Relaxed structures: Fm-3m LiBr(100) on P-4m2 Si3Ge(110) [diamond structure (100)]

2 cells of LiBr(100) on 1 of Si3Ge(110), with [010] along [1-10]; the film is strained by +1.0% and +0.5% in the plane and −0.3% along its normal. The learned potential PET-MAD placed the film on the substrate, for up to three pairs of terminations. DFT then relaxed up to 6 Å on each side of the interface, with the rest of the substrate held and the rest of the film rigid, and the same atoms of each slab alone.

The interface (14 Br, 9 Ge, 4 H, 14 Li and 27 Si atoms), relaxed in r2SCAN+rVV10:
68
Lattice="5.4703 0 0 0 5.496 0 0 0 57.6" pbc="T T F"
H 3.181 0.549 7.18
H 4.9 2.248 7.174
Si 4.038 1.404 8.047
H 0.775 4.768 8.426
H 1.963 3.562 8.56
Ge 5.4 0.074 9.408
Si 2.776 2.713 9.466
Si 1.348 1.402 10.78
Si 4.125 4.102 10.781
Ge 2.729 5.493 12.145
Si 0.007 2.755 12.16
Si 4.098 1.408 13.515
Si 1.374 4.09 13.525
Ge 0 0 14.889
Si 2.735 2.748 14.889
Si 1.368 1.401 16.256
Si 4.103 4.095 16.256
Ge 2.735 0 17.624
Si 0 2.748 17.624
Si 4.103 1.401 18.992
Si 1.368 4.095 18.992
Ge 0 0 20.359
Si 2.735 2.748 20.359
Si 1.368 1.401 21.727
Si 4.103 4.095 21.727
Ge 2.735 0 23.094
Si 0 2.748 23.094
Si 4.103 1.401 24.462
Si 1.368 4.095 24.462
Ge 0 0 25.829
Si 2.735 2.748 25.829
Si 1.357 1.401 27.198
Si 4.105 4.104 27.214
Ge 2.738 0.029 28.584
Si 0.018 2.761 28.577
Si 4.129 1.411 29.995
Si 1.357 4.111 29.994
Si 3.629 3.653 31.307
Si 2.066 2.095 31.366
Ge 5.386 5.42 31.518
Br 2.682 0.011 34.294
Br 5.422 2.745 34.266
Li 5.421 0.017 34.357
Li 2.67 2.745 34.407
Li 2.665 0.006 36.966
Br 5.401 0.006 37.02
Br 2.669 2.755 37.022
Li 5.391 2.764 36.986
Br 2.651 0.004 39.73
Li 5.386 0.004 39.73
Li 2.651 2.752 39.73
Br 5.386 2.752 39.73
Li 2.651 0.004 42.443
Br 5.386 0.004 42.443
Br 2.651 2.752 42.443
Li 5.386 2.752 42.443
Br 2.651 0.004 45.157
Li 5.386 0.004 45.157
Li 2.651 2.752 45.157
Br 5.386 2.752 45.157
Br 5.388 0.002 47.827
Br 2.652 2.75 47.827
Li 2.664 0.012 47.909
Li 5.399 2.76 47.909
Li 5.387 0.008 50.383
Li 2.652 2.756 50.383
Br 2.652 0.003 50.611
Br 5.387 2.751 50.611

The strained slab of Fm-3m LiBr(100) alone (14 Br and 14 Li atoms), relaxed in r2SCAN+rVV10:
28
Lattice="5.4703 0 0 0 5.496 0 0 0 30.24" pbc="T T F"
Br 2.536 0.078 6.952
Br 5.271 2.826 6.952
Li 5.269 0.08 7.181
Li 2.534 2.828 7.181
Li 2.535 0.08 9.655
Br 5.271 0.079 9.737
Br 2.536 2.827 9.737
Li 5.271 2.828 9.655
Br 2.535 0.08 12.406
Li 5.27 0.08 12.406
Li 2.535 2.828 12.406
Br 5.27 2.828 12.406
Li 2.535 0.08 15.12
Br 5.27 0.08 15.12
Br 2.535 2.828 15.12
Li 5.27 2.828 15.12
Br 2.535 0.08 17.833
Li 5.27 0.08 17.833
Li 2.535 2.828 17.833
Br 5.27 2.828 17.833
Br 5.271 0.077 20.503
Br 2.536 2.825 20.503
Li 2.548 0.087 20.585
Li 5.283 2.835 20.585
Li 5.271 0.083 23.059
Li 2.535 2.831 23.059
Br 2.536 0.079 23.288
Br 5.271 2.826 23.288
